Relaxed structures: Fm-3m YSe(100) on Pnma IrGe(001)

6 cells of YSe(100) on 5 of IrGe(001), with [01-3] along [120]; the film is strained by +2.1% and −2.2% in the plane and +0.2% along its normal. The learned potential PET-MAD placed the film on the substrate, for up to three pairs of terminations. DFT then relaxed up to 6 Å on each side of the interface, with the rest of the substrate held and the rest of the film rigid, and the same atoms of each slab alone.

The interface (40 Ge, 40 Ir, 30 Se and 30 Y atoms), relaxed in r2SCAN+rVV10:
140
Lattice="-7.1016 5.5598 0 -3.5508 -11.1195 0 0 0 40.32" pbc="T T F"
Ge -9.763 -3.895 7.313
Ge -6.212 -3.895 7.313
Ge -2.662 -3.895 7.313
Ge -6.212 1.665 7.313
Ge -2.662 1.665 7.313
Ir -7.991 -5.538 8.018
Ir -4.441 -5.538 8.018
Ir -7.991 0.021 8.018
Ir -4.441 0.021 8.018
Ir -0.89 0.022 8.018
Ir -4.438 -8.296 8.455
Ir -7.989 -2.737 8.455
Ir -4.438 -2.736 8.455
Ir -0.887 -2.736 8.455
Ir -4.438 2.823 8.455
Ge -6.214 -6.641 9.279
Ge -2.663 -6.641 9.279
Ge -6.214 -1.081 9.279
Ge -2.663 -1.081 9.279
Ge -6.214 4.479 9.279
Ge -4.439 -10.025 10.252
Ge -7.99 -4.465 10.252
Ge -4.439 -4.465 10.252
Ge -7.99 1.095 10.252
Ge -4.439 1.095 10.252
Ir -6.216 -8.337 11.064
Ir -2.665 -8.337 11.064
Ir -6.216 -2.777 11.064
Ir -2.665 -2.777 11.064
Ir -6.216 2.783 11.064
Ir -9.765 -5.554 11.582
Ir -6.215 -5.554 11.582
Ir -2.664 -5.554 11.582
Ir -6.215 0.006 11.582
Ir -2.664 0.006 11.582
Ge -7.989 -7.277 12.414
Ge -4.439 -7.277 12.414
Ge -7.989 -1.718 12.414
Ge -4.439 -1.718 12.414
Ge -0.888 -1.718 12.414
Ge -9.765 -3.842 13.386
Ge -6.214 -3.842 13.386
Ge -2.663 -3.842 13.386
Ge -6.214 1.718 13.386
Ge -2.663 1.718 13.386
Ir -7.986 -5.57 14.232
Ir -4.452 -5.555 14.209
Ir -7.985 -0.002 14.249
Ir -0.867 0.009 14.228
Ir -4.456 0.001 14.26
Ir -4.426 -8.319 14.703
Ir -7.998 -2.812 14.74
Ir -4.429 -2.754 14.701
Ir -0.903 -2.777 14.722
Ir -4.438 2.762 14.737
Ge -6.219 -6.722 15.512
Ge -2.658 -6.674 15.545
Ge -6.241 -1.171 15.52
Ge -2.635 -1.085 15.539
Ge -6.215 4.449 15.518
Ge -4.536 -4.425 16.436
Ge -7.943 -4.584 16.532
Ge -4.312 1.047 16.538
Ge -4.39 -9.772 16.593
Ge -8.191 1.182 16.565
Ir -6.123 2.71 17.296
Ir -9.494 -2.828 17.407
Ir -2.91 -2.794 17.409
Ir -6.313 -8.361 17.456
Ir -6.245 -2.776 17.491
Ir -9.987 -5.634 17.789
Ir -2.444 -0.034 17.808
Ir -6.289 0.154 17.762
Ir -6.056 -5.615 17.861
Ir -2.87 -5.555 17.855
Ge -8.077 -7.043 18.514
Ge -0.906 -1.944 18.519
Ge -4.477 -1.256 18.499
Ge -4.316 -7.451 18.574
Ge -8.007 -1.339 18.62
Y -8.024 -4.293 19.539
Y -4.371 -3.898 19.71
Y -6.15 -8.754 20.381
Y -6.26 0.43 20.527
Y -2.689 -6.965 20.957
Se -3.455 -9.725 21.347
Y -0.833 -1.313 21.287
Se -5.437 -6.037 21.446
Se -1.812 -4.148 21.382
Se -3.483 -0.27 21.402
Se -5.316 3.043 21.411
Se -6.912 -2.304 21.466
Y -3.512 -9.741 24.186
Se -6.161 -8.785 24.232
Se -2.634 -6.939 24.164
Y -5.298 -5.999 24.192
Se -7.962 -5.1 24.242
Y -1.748 -4.149 24.193
Se -4.4 -3.229 24.244
Y -7.076 -2.332 24.202
Se -0.846 -1.39 24.216
Y -3.51 -0.442 24.201
Se -6.193 0.453 24.218
Y -5.285 3.232 24.196
Se -3.513 -9.725 27.125
Y -6.176 -8.798 27.125
Y -2.626 -6.945 27.125
Se -5.289 -6.018 27.125
Y -7.952 -5.091 27.125
Se -1.738 -4.165 27.125
Y -4.401 -3.238 27.125
Se -7.064 -2.312 27.125
Y -0.85 -1.385 27.125
Se -3.513 -0.458 27.125
Y -6.176 0.468 27.125
Se -5.289 3.248 27.125
Se -6.175 -8.8 29.915
Se -2.624 -6.947 29.915
Se -7.951 -5.093 29.915
Se -4.4 -3.24 29.915
Se -0.849 -1.387 29.915
Se -6.175 0.467 29.915
Y -3.511 -9.729 30.062
Y -5.286 -6.022 30.062
Y -1.735 -4.169 30.062
Y -7.062 -2.316 30.062
Y -3.511 -0.463 30.062
Y -5.286 3.244 30.062
Y -6.173 -8.797 32.638
Y -2.622 -6.944 32.638
Y -7.949 -5.091 32.638
Y -4.398 -3.237 32.638
Y -0.847 -1.384 32.638
Y -6.173 0.469 32.638
Se -3.51 -9.723 33.037
Se -5.286 -6.016 33.037
Se -1.735 -4.163 33.037
Se -7.061 -2.309 33.037
Se -3.51 -0.456 33.037
Se -5.286 3.25 33.037

The strained slab of Fm-3m YSe(100) alone (30 Se and 30 Y atoms), relaxed in r2SCAN+rVV10:
60
Lattice="-7.1016 5.5598 0 -3.5508 -11.1195 0 0 0 25.6" pbc="T T F"
Se -3.492 -9.696 6.787
Se -5.267 -5.989 6.787
Se -1.716 -4.136 6.787
Se -7.042 -2.283 6.787
Se -3.492 -0.43 6.787
Se -5.267 3.277 6.787
Y -6.155 -8.769 7.266
Y -2.604 -6.916 7.266
Y -7.93 -5.063 7.266
Y -4.379 -3.21 7.266
Y -0.829 -1.356 7.266
Y -6.155 0.497 7.266
Y -3.492 -9.697 9.768
Y -5.267 -5.991 9.768
Y -1.716 -4.137 9.768
Y -7.043 -2.284 9.768
Y -3.492 -0.431 9.768
Y -5.267 3.276 9.768
Se -6.155 -8.771 10.014
Se -2.604 -6.917 10.014
Se -7.93 -5.064 10.014
Se -4.38 -3.211 10.014
Se -0.829 -1.357 10.014
Se -6.155 0.496 10.014
Se -3.492 -9.695 12.805
Y -6.155 -8.769 12.805
Y -2.605 -6.916 12.805
Se -5.268 -5.989 12.805
Y -7.931 -5.062 12.805
Se -1.717 -4.136 12.805
Y -4.38 -3.209 12.805
Se -7.043 -2.283 12.805
Y -0.829 -1.356 12.805
Se -3.492 -0.429 12.805
Y -6.155 0.497 12.805
Se -5.268 3.277 12.805
Se -6.154 -8.771 15.595
Se -2.603 -6.918 15.595
Se -7.93 -5.064 15.595
Se -4.379 -3.211 15.595
Se -0.828 -1.358 15.595
Se -6.154 0.496 15.595
Y -3.49 -9.7 15.742
Y -5.265 -5.993 15.742
Y -1.714 -4.14 15.742
Y -7.041 -2.287 15.742
Y -3.49 -0.434 15.742
Y -5.265 3.273 15.742
Y -6.152 -8.768 18.317
Y -2.601 -6.915 18.317
Y -7.928 -5.062 18.317
Y -4.377 -3.208 18.317
Y -0.826 -1.355 18.317
Y -6.152 0.498 18.317
Se -3.489 -9.694 18.717
Se -5.265 -5.987 18.717
Se -1.714 -4.134 18.717
Se -7.04 -2.281 18.717
Se -3.489 -0.427 18.717
Se -5.265 3.279 18.717
